Relaxed structures from a DFT study of Ni on In's site in In3AlAs4 (P-43m)

They can include metastable forms and reference structures, such as a clean host or a free molecule. Learned potentials proposed many of the starting structures, and made any amorphous part.

A periodic cell (Al6As24In17Ni, charge -1, atomic moments summing to 1.6 μB), relaxed in r2SCAN+rVV10:
48
Lattice="-5.9727 -5.9727 5.9727 -5.9727 5.9727 5.9727 -5.9727 0 -11.9455" pbc="T T T"
In -8.862 0.077 -8.94
As -7.217 1.621 -7.574
As -10.479 -1.39 -7.432
In -9.025 -3.018 -5.958
Al -6.015 0.07 -6.019
In -8.883 2.943 -6.016
Al -11.936 -0.068 -5.911
As -7.446 -1.4 -4.578
As -10.494 1.435 -4.553
As -10.688 -4.44 -4.476
As -4.565 1.439 -4.533
As -13.171 -1.615 -4.373
Ni -11.801 -2.995 -2.985
In -6.008 -2.963 -3.008
In -14.837 -0.088 -3.02
In -2.99 0.005 -2.995
In -11.947 2.987 -2.99
In -6.004 2.993 -2.963
In -9.053 -0.074 -2.95
As -10.721 -1.525 -1.498
As -16.451 -1.437 -1.423
As -4.548 -1.434 -1.432
As -13.394 1.435 -1.42
As -7.442 1.394 -1.433
As -10.534 4.56 -1.417
In -9.037 -2.949 -0.04
Al -17.89 0.011 -0.015
Al -11.96 -0.007 0.005
Al -5.973 0.005 0.006
In -8.967 2.988 -0.003
As -7.418 -1.437 1.413
As -10.523 1.432 1.438
As -4.519 1.43 1.423
As -7.395 4.529 1.439
As -13.412 -1.403 1.461
In -5.94 -2.98 2.968
In -8.961 -0.003 2.997
In -15.024 0.064 2.955
In -5.946 2.966 3.01
As -7.392 -4.536 4.522
As -13.41 1.447 4.54
As -10.498 -1.445 4.577
As -7.386 1.389 4.577
In -8.873 -2.958 6.033
Al -11.953 0.01 5.968
In -8.958 2.973 5.973
As -10.48 1.39 7.413
As -7.395 4.549 7.383

A periodic cell (Al6As24In17Ni, charge +1), relaxed in r2SCAN+rVV10:
48
Lattice="-5.9727 -5.9727 5.9727 -5.9727 5.9727 5.9727 -5.9727 0 -11.9455" pbc="T T T"
In -8.816 0.133 -8.998
As -7.195 1.702 -7.506
As -10.485 4.532 -7.373
In -8.985 -2.991 -6.031
Al -11.87 -0.069 -5.956
Al -5.957 0.086 -5.978
In -8.918 2.983 -5.94
As -7.437 -1.405 -4.6
As -13.343 4.567 -4.571
As -10.737 -4.339 -4.521
As -10.507 1.415 -4.529
As -4.569 1.463 -4.494
As -13.111 -1.678 -4.416
Ni -11.832 -3.025 -2.982
In -5.986 -2.974 -3.018
In -14.816 -0.141 -2.993
In -9.067 -0.13 -2.977
In -2.99 -0.011 -2.999
In -11.948 3.002 -2.987
In -6.035 2.995 -2.929
As -10.813 -1.608 -1.479
As -4.543 -1.442 -1.433
As -13.375 1.411 -1.437
As -7.479 1.354 -1.44
As -10.547 4.576 -1.414
In -9.01 -2.981 0.002
Al -12.013 -0.022 0.043
Al -5.975 -0.007 -0.007
In -8.963 2.983 -0.009
As -7.419 -1.421 1.415
As -10.523 1.41 1.413
As -4.536 1.442 1.417
As -7.396 4.519 1.438
As -13.458 -1.368 1.522
In -5.917 -2.978 2.929
In -8.963 0.002 3.001
In -15.069 0.133 3.004
In -5.963 2.961 3.018
As -7.381 -4.523 4.48
As -4.46 -1.365 4.46
As -13.394 1.46 4.548
As -10.503 -1.439 4.578
As -7.384 1.373 4.602
Al -5.977 -5.936 5.92
In -8.895 -3.004 5.981
Al -11.948 0.002 5.984
In -8.96 2.973 5.981
As -10.439 1.353 7.425

A periodic cell (Al6As24In17Ni, charge +3), relaxed in r2SCAN+rVV10:
48
Lattice="-5.9727 -5.9727 5.9727 -5.9727 5.9727 5.9727 -5.9727 0 -11.9455" pbc="T T T"
In -8.893 0.065 -9.007
As -7.211 1.616 -7.558
In -9.01 -2.966 -5.975
Al -11.884 -0.029 -5.967
Al -5.932 0.042 -5.998
In -8.924 3.008 -5.978
As -7.414 -1.406 -4.593
As -10.501 1.426 -4.55
As -4.58 1.469 -4.521
As -10.742 -4.347 -4.381
As -13.142 -1.621 -4.398
Ni -11.962 -2.975 -2.981
In -14.907 -0.062 -2.969
In -8.998 -0.06 -3.004
In -2.998 0.005 -2.989
In -11.952 2.992 -2.992
In -6.025 2.986 -2.936
As -10.774 -1.618 -1.573
As -16.499 -1.4 -1.375
As -4.557 -1.427 -1.445
As -13.403 1.432 -1.426
As -7.462 1.375 -1.42
As -10.529 4.537 -1.419
In -8.985 -3.018 -0.028
Al -12.026 -0.025 -0.007
Al -5.982 -0.009 -0.002
Al -0.066 0.042 0.024
In -8.95 2.977 0.027
As -7.431 -1.44 1.395
As -10.526 1.382 1.39
As -4.57 1.441 1.445
As -7.403 4.547 1.449
As -13.428 -1.392 1.483
In -5.934 -2.995 2.929
In -11.943 2.985 2.937
In -8.967 -0.022 2.982
In -15.019 0.071 3.033
In -5.991 2.989 3.032
As -7.387 -4.501 4.52
As -4.515 -1.4 4.493
As -13.365 1.442 4.528
As -10.508 -1.433 4.573
As -7.4 1.377 4.577
In -8.981 2.969 5.936
In -8.957 -3.016 5.992
Al -11.955 -0.007 5.979
As -10.468 1.372 7.388
As -7.413 4.532 7.389

A periodic cell (Al6As24In17Ni, charge -3), relaxed in r2SCAN+rVV10:
48
Lattice="-5.9727 -5.9727 5.9727 -5.9727 5.9727 5.9727 -5.9727 0 -11.9455" pbc="T T T"
As -7.39 -1.406 -10.502
In -8.858 0.07 -8.846
As -7.152 1.614 -7.594
As -10.488 -1.409 -7.371
In -8.847 2.891 -6.056
Al -6.04 0.053 -6.021
Al -11.858 -5.922 -5.905
In -9.05 -3.077 -5.879
Al -11.971 -0.053 -5.885
As -7.444 -1.409 -4.557
As -4.54 1.435 -4.556
As -10.483 1.437 -4.549
As -13.143 -1.6 -4.351
As -10.737 -4.362 -4.339
Ni -11.928 -2.961 -2.982
In -6.011 -2.967 -3.001
In -14.818 -0.073 -3.047
In -2.977 0.032 -2.976
In -11.935 2.975 -2.979
In -9.052 -0.075 -2.91
As -10.727 -1.599 -1.604
As -16.425 -1.409 -1.4
As -4.546 -1.419 -1.422
As -13.384 1.437 -1.406
As -7.401 1.423 -1.434
As -10.51 4.568 -1.426
In -9.046 -2.901 -0.084
Al -11.901 -0.054 -0.066
Al -5.958 0.036 0.035
In -8.955 2.998 -0.005
As -13.383 -1.416 1.414
As -7.407 -1.428 1.425
As -10.521 1.433 1.425
As -7.383 4.551 1.445
As -4.483 1.438 1.454
In -15.008 0.067 2.889
In -11.946 -2.965 2.977
In -5.952 -2.963 3.015
In -8.951 0.023 2.997
In -5.916 3.003 3.02
As -13.415 1.438 4.537
As -7.383 -4.54 4.575
As -10.494 -1.427 4.571
As -7.379 1.432 4.569
Al -11.945 0.034 5.961
In -8.948 2.998 5.995
In -8.852 -2.901 6.071
As -10.5 1.424 7.427

A periodic cell (Al6As24In17Ni, charge -2, atomic moments summing to 0.9 μB), relaxed in r2SCAN+rVV10:
48
Lattice="-5.9727 -5.9727 5.9727 -5.9727 5.9727 5.9727 -5.9727 0 -11.9455" pbc="T T T"
In -8.845 0.055 -8.902
As -7.177 1.57 -7.547
As -10.495 -1.396 -7.421
Al -6.047 0.022 -5.992
In -8.843 2.924 -6.033
In -9.071 -3.048 -5.919
Al -11.956 -0.027 -5.934
As -10.486 1.447 -4.566
As -7.468 -1.431 -4.546
As -4.564 1.427 -4.543
As -10.731 -4.408 -4.403
As -13.134 -1.564 -4.402
Ni -11.926 -2.989 -2.987
In -6.023 -2.985 -2.996
In -14.815 -0.073 -3.043
In -2.987 0.018 -2.988
In -11.943 2.976 -2.987
In -5.985 2.997 -2.973
In -9.071 -0.069 -2.932
As -10.75 -1.558 -1.566
As -16.421 -1.428 -1.424
As -4.555 -1.431 -1.437
As -13.4 1.445 -1.408
As -7.424 1.403 -1.435
As -10.53 4.546 -1.407
In -9.072 -2.931 -0.078
Al -17.847 0.019 0.02
Al -11.935 -0.027 -0.034
Al -5.963 0.017 0.017
In -8.959 2.982 0
As -13.392 -1.402 1.45
As -7.424 -1.442 1.401
As -10.528 1.427 1.432
As -4.484 1.43 1.434
As -7.391 4.539 1.439
In -15.041 0.05 2.927
In -5.95 -2.977 2.976
In -8.957 0 2.987
In -5.919 2.989 2.998
As -7.378 -4.548 4.54
As -13.431 1.427 4.539
As -7.386 1.428 4.542
As -10.49 -1.439 4.577
In -8.839 -2.932 6.049
Al -11.955 0.016 5.962
In -8.96 2.982 5.969
As -10.489 1.401 7.409
As -7.388 4.542 7.381

A periodic cell (Al6As24In17Ni, atomic moments summing to 2.2 μB), relaxed in r2SCAN+rVV10:
48
Lattice="-5.9727 -5.9727 5.9727 -5.9727 5.9727 5.9727 -5.9727 0 -11.9455" pbc="T T T"
In -8.893 0.049 -8.954
As -7.247 1.581 -7.549
As -10.487 -1.407 -7.422
Al -5.969 0.051 -6.016
In -8.904 2.975 -6.01
Al -11.946 -5.92 -5.928
In -9.008 -3 -5.94
Al -11.92 -0.044 -5.929
As -7.41 -1.403 -4.583
As -10.489 1.436 -4.555
As -4.552 1.448 -4.536
As -10.671 -4.384 -4.392
As -13.208 -1.577 -4.402
Ni -11.947 -2.978 -2.983
In -14.875 -0.058 -2.994
In -9.007 -0.058 -2.982
In -2.986 0.006 -2.987
In -11.942 2.988 -2.988
In -5.993 2.991 -2.964
As -10.678 -1.574 -1.571
As -16.476 -1.398 -1.389
As -4.548 -1.435 -1.441
As -13.394 1.438 -1.419
As -7.434 1.397 -1.434
As -10.513 4.545 -1.422
In -9.006 -2.979 -0.052
Al -11.965 -0.043 -0.043
Al -5.973 0.002 0.002
In -8.956 2.979 0.009
As -13.4 -1.405 1.45
As -7.419 -1.443 1.402
As -10.52 1.392 1.403
As -4.537 1.435 1.441
As -7.394 4.535 1.446
In -11.954 2.987 2.947
In -5.947 -2.985 2.965
In -8.956 -0.012 2.987
In -14.993 0.053 2.978
In -5.958 2.988 3.028
As -7.391 -4.527 4.536
As -13.375 1.435 4.533
As -10.497 -1.439 4.572
As -7.39 1.391 4.572
In -8.909 -2.979 6.021
Al -11.946 0.002 5.976
In -8.959 2.977 5.961
As -10.479 1.397 7.407
As -7.4 4.542 7.393

A periodic cell (Al6As24In17Ni, charge +2, atomic moments summing to 0.7 μB), relaxed in r2SCAN+rVV10:
48
Lattice="-5.9727 -5.9727 5.9727 -5.9727 5.9727 5.9727 -5.9727 0 -11.9455" pbc="T T T"
In -8.852 0.092 -9.003
As -10.452 -1.385 -7.464
As -7.206 1.649 -7.522
In -8.99 -2.984 -5.996
Al -11.871 -0.043 -5.967
Al -5.935 0.059 -5.983
In -8.919 2.994 -5.958
As -7.417 -1.41 -4.595
As -10.5 1.42 -4.535
As -4.566 1.466 -4.508
As -10.727 -4.335 -4.434
As -13.136 -1.633 -4.417
Ni -11.924 -2.992 -2.983
In -14.861 -0.099 -2.979
In -9.019 -0.093 -2.993
In -2.984 -0.001 -2.993
In -11.944 2.997 -2.984
In -6.021 2.992 -2.935
As -10.777 -1.615 -1.537
As -16.474 -1.417 -1.382
As -4.543 -1.432 -1.439
As -13.387 1.421 -1.432
As -7.464 1.369 -1.432
As -10.53 4.558 -1.417
In -8.988 -3.001 -0.012
Al -12.014 -0.028 0.011
Al -5.973 -0.006 -0.006
In -8.952 2.979 0.01
As -7.42 -1.428 1.405
As -10.523 1.392 1.397
As -4.547 1.441 1.432
As -7.392 4.534 1.442
As -13.434 -1.384 1.497
In -5.921 -2.983 2.93
In -8.961 -0.007 2.99
In -15.028 0.096 3.017
In -11.941 2.99 2.951
In -5.971 2.977 3.024
As -7.373 -4.512 4.505
As -13.371 1.449 4.54
As -10.499 -1.435 4.575
As -7.387 1.378 4.586
Al -5.998 -5.927 5.968
In -8.923 -3.013 5.982
Al -11.943 -0.002 5.983
In -8.964 2.973 5.958
As -10.448 1.368 7.409
As -7.382 4.55 7.384

A periodic cell (Al12As48In35Ni, charge +1, atomic moments summing to 1.5 μB), relaxed in r2SCAN+rVV10:
96
Lattice="5.9727 11.9455 5.9727 5.9727 5.9727 -11.9455 -5.9727 11.9455 -5.9727" pbc="T T T"
As 1.252 19.476 -16.349
In 2.925 17.975 -14.94
As 1.434 16.479 -13.379
As 4.521 19.349 -13.373
As 4.506 25.283 -13.372
In -2.976 14.936 -11.954
Al 0.017 17.952 -11.984
In 2.923 20.931 -11.996
Al 5.954 6.007 -11.909
In 3.054 8.999 -11.89
Al 0.012 11.938 -11.936
Al 5.978 11.908 -11.892
In 2.992 14.924 -11.942
Al 5.957 17.926 -11.941
Al 5.959 23.877 -11.942
As 1.451 13.35 -10.495
As 7.394 13.384 -10.506
As -1.427 16.514 -10.538
As 4.531 16.497 -10.511
As 1.425 19.354 -10.516
As 4.513 22.451 -10.532
As 4.726 10.365 -10.343
In 3.046 6.04 -8.962
In 0.01 8.967 -8.955
In 3.047 11.909 -8.962
In -0.005 14.941 -8.951
In 5.969 14.949 -8.951
In 8.949 17.948 -8.957
In 5.972 20.916 -8.951
In 2.983 23.895 -8.963
In 5.972 26.871 -8.959
Ni 5.988 8.945 -8.945
In 8.89 11.903 -8.945
In 2.985 17.934 -8.949
As 4.71 7.535 -7.54
As 7.225 10.372 -7.545
As 1.439 10.528 -7.404
As -1.468 13.383 -7.374
As 4.546 13.383 -7.395
As 1.419 16.503 -7.393
As 7.408 16.504 -7.401
As 4.548 19.355 -7.39
As 10.515 19.363 -7.396
As 1.43 22.462 -7.401
As 7.433 22.464 -7.384
As 4.552 25.309 -7.397
Al 0.016 5.976 -5.985
In 3.042 8.971 -6.027
Al 5.966 11.912 -6.009
Al -0.009 11.952 -5.964
In 2.981 14.946 -5.965
In 8.951 14.929 -5.976
Al -0.017 17.922 -5.953
Al 5.987 17.932 -5.967
In 2.983 20.908 -5.962
In -3.047 14.933 -5.919
As 1.456 7.417 -4.574
As 7.393 13.352 -4.571
As -1.461 10.538 -4.533
As 4.543 10.519 -4.54
As 1.421 13.384 -4.544
As -1.456 16.484 -4.529
As 4.548 16.506 -4.543
As 10.509 16.484 -4.54
As 1.413 19.359 -4.529
As 7.421 19.37 -4.547
As 4.541 22.468 -4.534
In 0 2.993 -2.991
In -2.982 5.986 -2.986
In 2.991 5.984 -2.988
In 0.002 8.972 -2.987
In 5.97 8.96 -2.981
In 2.986 11.967 -2.986
In -0.016 14.933 -2.975
In 5.991 14.944 -3.001
In 2.982 17.93 -2.979
In -0.033 20.908 -2.964
In 2.974 23.894 -2.984
As 7.443 16.518 -1.451
As 1.424 4.546 -1.426
As -1.406 7.375 -1.406
As 4.534 7.404 -1.415
As 1.425 10.532 -1.428
As 4.562 13.385 -1.43
As 1.425 16.493 -1.433
As 4.552 19.354 -1.429
As 1.413 22.483 -1.405
In 2.983 8.974 0.006
Al 5.978 11.944 0.001
In 2.991 14.942 -0.005
In 2.981 20.907 -0.001
As 4.534 10.534 1.439
As 1.419 13.391 1.419
As 7.402 13.383 1.421
As 4.551 16.504 1.422
As 1.421 19.343 1.419

A periodic cell (Al12As48In35Ni, charge +2, atomic moments summing to 0.8 μB), relaxed in r2SCAN+rVV10:
96
Lattice="5.9727 11.9455 5.9727 5.9727 5.9727 -11.9455 -5.9727 11.9455 -5.9727" pbc="T T T"
As 1.263 19.5 -16.344
In 0.013 14.93 -14.934
In 2.932 17.983 -14.945
As 1.448 16.485 -13.378
As 4.533 19.345 -13.373
As 4.503 25.279 -13.377
In -2.966 14.942 -11.959
Al 0.041 17.955 -11.975
In 2.938 20.917 -11.987
Al 5.965 23.877 -11.951
Al 5.957 6.016 -11.921
In 3.043 8.988 -11.911
Al 0.018 11.942 -11.943
Al 5.984 11.905 -11.912
In 3.004 14.922 -11.948
Al 5.966 17.917 -11.942
As 1.459 13.351 -10.501
As 7.393 13.374 -10.509
As -1.416 16.52 -10.543
As 4.539 16.493 -10.506
As 1.439 19.353 -10.501
As 4.521 22.457 -10.531
As 4.744 10.348 -10.344
In 3.058 6.051 -8.976
Ni 5.988 8.944 -8.958
In 0.003 8.97 -8.959
In 3.044 11.9 -8.971
In 8.889 11.889 -8.963
In 0.003 14.942 -8.957
In 5.97 14.937 -8.954
In 8.944 17.939 -8.967
In 5.977 20.908 -8.958
In 2.988 23.9 -8.961
In 2.997 17.925 -8.942
In 0.01 20.904 -8.94
As 4.748 7.562 -7.535
As 7.216 10.338 -7.548
As 1.444 10.521 -7.408
As -1.463 13.378 -7.383
As 4.547 13.371 -7.399
As 1.428 16.495 -7.391
As 7.412 16.5 -7.401
As 4.554 19.356 -7.387
As 1.441 22.467 -7.398
As 7.437 22.469 -7.392
As 4.562 25.318 -7.402
Al 0.019 5.976 -5.993
In 3.037 8.973 -6.016
Al 5.943 11.898 -6.001
Al -0.006 11.952 -5.97
In 2.977 14.935 -5.963
In 8.947 14.928 -5.977
Al -0.006 17.921 -5.955
Al 5.984 17.926 -5.97
In 2.991 20.91 -5.963
In -3.032 14.943 -5.938
As 1.458 7.409 -4.576
As 7.396 13.34 -4.579
As -1.458 10.538 -4.539
As 4.544 10.506 -4.525
As 1.426 13.369 -4.542
As -1.441 16.478 -4.53
As 4.553 16.495 -4.547
As 10.528 16.488 -4.545
As 1.425 19.355 -4.533
As 7.425 19.37 -4.547
As 4.547 22.472 -4.54
In -2.978 5.989 -3
In 3.005 5.989 -2.992
In 0.008 8.976 -2.993
In 2.988 11.964 -2.973
In -0.003 14.931 -2.975
In 5.995 14.944 -3.003
In 2.986 17.927 -2.983
In -0.029 20.902 -2.973
In 2.975 23.898 -2.998
As 7.46 16.526 -1.46
As 1.428 4.545 -1.439
As -1.402 7.375 -1.416
As 4.544 7.399 -1.412
As 1.432 10.521 -1.421
As 4.571 13.382 -1.431
As 1.433 16.49 -1.435
As 4.555 19.349 -1.438
As 1.415 22.485 -1.413
In 2.994 8.964 0.006
Al 5.986 11.944 -0.001
In 2.998 14.941 -0.009
In 2.986 20.912 -0.012
As 4.541 10.533 1.439
As 1.426 13.389 1.413
As 7.409 13.388 1.411
As 4.554 16.508 1.414
As 1.425 19.349 1.409
In 5.978 14.94 2.962
As 4.55 13.394 4.538

A periodic cell (Al12As48In35Ni, charge -1, atomic moments summing to 1.6 μB), relaxed in r2SCAN+rVV10:
96
Lattice="5.9727 11.9455 5.9727 5.9727 5.9727 -11.9455 -5.9727 11.9455 -5.9727" pbc="T T T"
As 1.242 19.42 -16.415
In 2.91 17.971 -14.978
In 0.002 14.94 -14.935
As 1.433 16.492 -13.374
As 4.494 19.356 -13.378
As 4.517 25.291 -13.374
As 4.563 13.346 -13.346
Al 5.939 17.93 -11.954
Al -0.014 17.975 -12.006
In 2.913 20.952 -11.989
In 3.072 8.981 -11.877
Al 0.021 11.935 -11.939
Al 5.958 11.878 -11.882
In -2.975 14.939 -11.946
In 2.984 14.921 -11.948
Al 5.967 23.888 -11.938
As 1.461 13.338 -10.497
As 7.394 13.362 -10.507
As -1.406 16.512 -10.542
As 4.536 16.489 -10.513
As 7.387 19.35 -10.525
As 1.423 19.351 -10.521
As 4.532 22.453 -10.524
As 4.717 10.352 -10.354
In 0.031 8.956 -8.955
Ni 6.104 8.956 -8.956
In -2.982 11.94 -8.957
In 3.071 11.874 -8.981
In 0.004 14.921 -8.967
In 5.964 14.923 -8.953
In 2.974 17.922 -8.959
In 8.948 17.924 -8.963
In 2.995 23.893 -8.953
In 3.075 6.045 -8.935
In 8.879 11.886 -8.908
In 5.979 20.912 -8.947
As 4.72 7.561 -7.56
As 7.214 10.438 -7.468
As 1.454 10.518 -7.395
As -1.443 13.378 -7.385
As 4.541 13.37 -7.386
As 1.412 16.491 -7.394
As 7.397 16.487 -7.401
As 4.544 19.344 -7.397
As 7.439 22.444 -7.372
As 1.428 22.46 -7.399
As 4.561 25.315 -7.393
Al 0.022 5.975 -5.973
In 3.069 8.93 -6.04
In -2.979 8.958 -5.972
Al -5.957 11.942 -5.974
Al 0.004 11.934 -5.976
Al 5.986 11.941 -5.964
In 2.98 14.93 -5.973
In 8.958 14.929 -5.967
Al -0.032 17.902 -5.959
Al 5.985 17.923 -5.964
In 2.984 20.902 -5.965
In -3.059 14.879 -5.92
As 1.46 7.419 -4.57
As 10.518 16.49 -4.554
As -1.444 10.531 -4.531
As 4.537 10.524 -4.54
As 1.417 13.378 -4.538
As 7.403 13.379 -4.529
As -1.478 16.48 -4.535
As 4.544 16.494 -4.544
As 1.416 19.335 -4.546
As 7.429 19.345 -4.545
As 4.555 22.455 -4.539
In 0.002 2.982 -2.977
In -2.976 5.97 -2.976
In 2.984 5.964 -2.994
In 0.004 8.95 -2.988
In 5.966 8.96 -2.989
In 2.981 11.948 -2.983
In -0.031 14.93 -2.984
In 5.994 14.959 -2.976
In 2.985 17.92 -2.981
In -0.022 20.884 -2.985
As 1.433 4.54 -1.42
As 4.535 7.4 -1.427
As 1.414 10.524 -1.419
As 4.551 13.386 -1.43
As 1.418 16.487 -1.43
As 7.447 16.526 -1.439
As 4.555 19.346 -1.429
As 1.424 22.444 -1.439
In 2.971 8.952 0.006
Al 5.973 11.946 0.001
In 2.986 14.937 0.002
As 4.538 10.516 1.426
As 7.406 13.376 1.426
As 4.558 16.492 1.425
As 1.433 19.342 1.434
As 4.541 13.362 4.54

A periodic cell (Al12As48In35Ni, atomic moments summing to 2.2 μB), relaxed in r2SCAN+rVV10:
96
Lattice="5.9727 11.9455 5.9727 5.9727 5.9727 -11.9455 -5.9727 11.9455 -5.9727" pbc="T T T"
As 1.274 19.491 -16.348
In 2.933 17.969 -14.951
In -0.001 14.934 -14.934
As 4.558 13.349 -13.35
As 1.43 16.492 -13.38
As 4.529 19.349 -13.382
As 4.515 25.295 -13.376
In 2.988 14.928 -11.951
Al 5.962 17.923 -11.951
Al 0.002 17.963 -11.994
In 2.94 20.919 -11.994
Al 5.97 6.022 -11.896
In 3.035 8.977 -11.894
Al 0.006 11.945 -11.941
Al 5.978 11.9 -11.9
Al 5.966 23.887 -11.945
As 1.45 13.356 -10.506
As 7.403 13.372 -10.512
As -1.413 16.511 -10.545
As 4.542 16.491 -10.519
As 1.426 19.353 -10.524
As 4.527 22.453 -10.533
As 7.399 25.316 -10.517
As 4.697 10.378 -10.378
In 0.005 8.964 -8.957
Ni 5.975 8.965 -8.958
In 3.035 11.894 -8.975
In -0.003 14.934 -8.96
In 5.972 14.932 -8.959
In 2.984 17.924 -8.964
In 8.957 17.931 -8.955
In 5.976 20.909 -8.957
In 2.985 23.893 -8.966
In 3.038 6.033 -8.946
In -2.995 11.946 -8.949
In 8.906 11.894 -8.944
As 4.701 7.545 -7.543
As 7.251 10.375 -7.538
As 1.433 10.523 -7.4
As -1.454 13.387 -7.381
As 4.54 13.371 -7.408
As 1.422 16.497 -7.401
As 7.403 16.494 -7.4
As 4.542 19.352 -7.399
As 10.52 19.357 -7.395
As 1.428 22.465 -7.401
As 7.423 22.459 -7.38
As 4.547 25.317 -7.401
In 2.99 2.993 -5.976
Al 0.013 5.976 -5.981
In 3.033 8.947 -6.031
In -2.99 8.965 -5.97
Al -0.007 11.947 -5.972
Al 5.968 11.898 -6.023
In 2.984 14.932 -5.978
In 8.957 14.931 -5.969
Al -0.01 17.921 -5.966
Al 5.98 17.927 -5.972
In 2.983 20.909 -5.965
In -3.038 14.919 -5.923
As 1.451 7.415 -4.568
As 4.541 10.511 -4.554
As 7.393 13.342 -4.578
As 4.546 16.496 -4.55
As -1.45 10.535 -4.532
As 1.424 13.376 -4.546
As -1.443 16.489 -4.543
As 10.514 16.497 -4.539
As 1.419 19.354 -4.534
As 7.41 19.354 -4.541
As 4.543 22.47 -4.538
In 0.003 2.991 -2.986
In -2.982 5.976 -2.983
In 2.99 5.971 -2.996
In -0.001 8.957 -2.986
In 5.971 8.961 -2.991
In 2.989 11.949 -2.993
In -0.009 14.934 -2.987
In 5.991 14.934 -3.008
In 2.987 17.923 -2.984
In -0.016 20.908 -2.965
As 1.433 4.544 -1.427
As 4.54 7.403 -1.43
As 1.427 10.521 -1.429
As 4.555 13.383 -1.437
As 1.427 16.492 -1.429
As 7.428 16.51 -1.448
As 4.546 19.353 -1.425
As 1.411 22.487 -1.396
In 2.986 8.961 0.003
Al 5.975 11.949 -0.001
In 2.992 14.937 -0.003
As 4.545 10.525 1.434
As 1.425 13.378 1.422
As 7.404 13.378 1.427
As 4.553 16.498 1.423

A periodic cell (Al6As24In17Ni, charge -1, atomic moments summing to 1.6 μB), relaxed in r2SCAN+rVV10:
48
Lattice="-5.9727 -5.9727 5.9727 -5.9727 5.9727 5.9727 -5.9727 0 -11.9455" pbc="T T T"
As -7.388 -1.416 -10.524
In -8.872 0.055 -8.919
As -7.231 1.518 -7.462
As -10.488 -1.407 -7.424
Al -11.936 0.001 -5.978
Al -6 0.002 -5.958
In -8.891 2.952 -5.997
Al -11.904 -5.911 -5.924
In -9.035 -3.028 -5.924
As -10.497 1.438 -4.552
As -13.185 -1.51 -4.485
As -7.434 -1.442 -4.542
As -4.552 1.436 -4.531
As -10.698 -4.363 -4.377
Ni -12.097 -2.988 -2.989
In -14.842 -0.065 -3.025
In -9.051 -0.086 -2.956
In -2.982 0.01 -2.98
In -11.946 2.985 -2.981
In -6 2.992 -2.975
As -10.714 -1.6 -1.589
As -16.444 -1.399 -1.399
As -4.549 -1.44 -1.439
As -13.399 1.437 -1.414
As -7.435 1.39 -1.446
As -10.519 4.549 -1.413
In -9.044 -2.956 -0.067
Al -11.953 -0.06 -0.056
Al -5.966 0.012 0.006
In -8.957 2.973 -0.003
As -7.418 -1.447 1.395
As -10.527 1.395 1.401
As -4.503 1.441 1.437
As -7.398 4.54 1.435
As -13.409 -1.396 1.453
In -5.947 -2.981 2.967
In -8.956 -0.008 2.974
In -15.023 0.071 2.96
In -11.969 2.963 2.969
In -5.933 3.01 3.004
As -7.381 -4.535 4.54
As -7.394 1.436 4.526
As -10.504 -1.436 4.558
As -13.401 1.425 4.55
In -8.886 -2.948 6.012
Al -11.945 0.006 5.97
In -8.95 2.986 5.972
As -10.481 1.401 7.407

A periodic cell (Al6As24In17Ni, charge +2, net moment 1 μB), relaxed in HSE06:
48
Lattice="-5.9727 -5.9727 5.9727 -5.9727 5.9727 5.9727 -5.9727 0 -11.9455" pbc="T T T"
In -8.876 0.069 -9.02
As -7.241 1.609 -7.488
As -10.451 -1.391 -7.448
In -8.987 -2.981 -5.979
Al -11.872 -0.021 -5.978
Al -5.917 0.048 -5.978
In -8.929 3.006 -5.964
As -7.405 -1.416 -4.587
As -13.355 4.546 -4.561
As -13.193 -1.581 -4.452
As -10.503 1.431 -4.535
As -4.551 1.461 -4.511
As -10.706 -4.349 -4.43
Ni -11.964 -2.982 -2.988
In -14.876 -0.072 -2.957
In -8.997 -0.072 -3.018
In -2.979 -0.003 -2.991
In -11.949 2.998 -2.979
In -6.012 2.99 -2.947
As -10.75 -1.595 -1.535
As -16.481 -1.414 -1.386
As -4.535 -1.439 -1.44
As -13.389 1.433 -1.423
As -7.457 1.373 -1.438
As -10.52 4.553 -1.424
In -8.975 -3.005 -0.011
Al -12.01 -0.023 0.007
Al -5.974 -0.016 -0.01
In -8.95 2.97 0.008
As -7.42 -1.431 1.41
As -10.52 1.391 1.404
As -4.553 1.44 1.431
As -7.398 4.53 1.438
As -13.427 -1.391 1.486
In -5.931 -2.98 2.939
In -8.962 -0.013 2.99
In -15 0.078 3.023
In -11.931 2.983 2.957
In -5.972 2.983 3.017
As -7.374 -4.522 4.508
As -13.365 1.448 4.541
As -10.498 -1.445 4.571
As -7.394 1.387 4.571
Al -5.992 -5.922 5.98
In -8.93 -3.03 5.972
Al -11.938 -0.008 5.987
In -8.96 2.971 5.964
As -10.453 1.378 7.416

A periodic cell (Al6As24In17Ni, charge +1, net moment 2 μB), relaxed in HSE06:
48
Lattice="-5.9727 -5.9727 5.9727 -5.9727 5.9727 5.9727 -5.9727 0 -11.9455" pbc="T T T"
In -8.886 0.034 -8.982
As -7.26 1.538 -7.488
Al -11.891 -0.001 -5.968
Al -5.941 0.018 -5.98
In -8.898 2.999 -5.987
Al -11.937 -5.935 -5.949
In -9.018 -2.987 -5.949
As -7.42 -1.417 -4.572
As -10.487 1.453 -4.553
As -4.55 1.446 -4.525
As -10.687 -4.392 -4.417
As -13.188 -1.521 -4.427
Ni -11.986 -2.997 -2.977
In -14.87 -0.042 -2.97
In -9.011 -0.049 -3.004
In -2.979 0.001 -2.986
In -11.947 2.993 -2.982
In -5.992 2.991 -2.955
As -10.72 -1.54 -1.564
As -16.464 -1.412 -1.399
As -4.545 -1.436 -1.441
As -7.441 1.392 -1.44
As -13.401 1.456 -1.409
As -10.506 4.538 -1.422
In -9.015 -3.002 -0.053
Al -11.988 -0.011 -0.015
Al -5.975 -0.007 -0.006
In -8.948 2.969 0.012
As -7.434 -1.443 1.393
As -10.518 1.4 1.412
As -4.534 1.435 1.438
As -7.392 4.532 1.442
As -13.396 -1.395 1.469
In -5.951 -2.982 2.95
In -8.958 -0.015 2.985
In -15.003 0.054 2.986
In -11.951 2.981 2.957
In -5.953 2.986 3.017
As -7.376 -4.533 4.528
As -4.514 -1.403 4.51
As -13.378 1.434 4.532
As -10.483 -1.445 4.578
As -7.394 1.401 4.555
In -8.894 -3.008 6.011
Al -11.94 -0.006 5.982
In -8.963 2.971 5.959
As -10.473 1.396 7.412
As -7.391 4.538 7.381
